Relaxed surfaces of AlGaAs2 (P-4m2)

Miller indices refer to the conventional cell with roughly a = 4.0 Å, c = 5.7 Å. A slab's termination, or an adsorbate's site, needn't be the most stable one. Unless it was free, the lattice is the bulk crystal's, which may come from another functional.

A (100) slab (6 Al, 12 As and 6 Ga atoms), relaxed in r2SCAN+rVV10 with the first 8 atoms held:
24
Lattice="4.0014 0 0 0 5.6512 0 0 0 35.9475" pbc="T T F"
Ga 2.001 2.826 14.973
As 0 4.241 14.973
Al 0 0 16.973
As 2.001 1.41 16.973
Ga 2.001 2.826 18.974
As 0 4.241 18.974
Al 0 0 20.975
As 2.001 1.41 20.975
As 0 4.386 6.747
Ga 2.001 3.224 7.444
Al 0 5.618 8.88
As 2.001 1.378 9
As 0 4.25 10.945
Ga 2.001 2.824 11.002
As 2.001 1.4 12.985
Al 0 5.641 12.96
Ga 2.001 2.818 22.985
As 0 4.234 22.966
As 2.001 1.419 24.998
Al 0 5.647 24.956
As 0 4.223 26.969
Ga 2.001 2.796 27.061
Al 0 0.409 28.543
As 2.001 1.582 29.211

A (112) slab (10 Al, 20 As and 10 Ga atoms), relaxed in r2SCAN+rVV10 with the first 16 atoms held:
40
Lattice="5.6588 0 0 0 7.9974 0 0 0 31.9379" pbc="T T F"
As 4.244 1.987 12.968
Ga 0 3.988 12.97
As 4.244 5.989 12.972
Al 0 7.987 12.97
Ga 2.829 1.986 14.969
As 1.415 3.987 14.971
Al 2.829 5.985 14.969
As 1.415 7.982 14.967
As 4.244 1.985 16.971
Al 0 3.983 16.969
As 4.244 5.98 16.967
Ga 0 7.981 16.969
Al 2.829 1.981 18.968
As 1.415 3.978 18.966
Ga 2.829 5.979 18.968
As 1.415 7.981 18.97
As 1.225 0 6.733
As 1.252 3.988 6.743
Ga 2.419 1.983 7.42
Al 2.408 6.001 7.422
Al 0.021 3.995 8.873
Ga 0.019 7.989 8.891
As 4.258 1.995 8.989
As 4.255 5.991 8.977
As 1.387 3.988 10.942
Al 2.82 1.994 10.987
Ga 2.818 5.987 10.988
As 1.397 7.991 10.954
As 4.226 1.976 20.984
Ga 5.647 3.98 20.95
As 4.216 5.979 20.995
Al 5.649 7.973 20.95
As 1.429 7.972 22.949
Ga 2.849 1.978 23.047
As 1.425 3.976 22.961
Al 2.851 5.972 23.065
Al 5.237 3.966 24.516
Ga 5.248 7.984 24.518
As 4.055 1.97 25.205
As 4.082 5.979 25.194
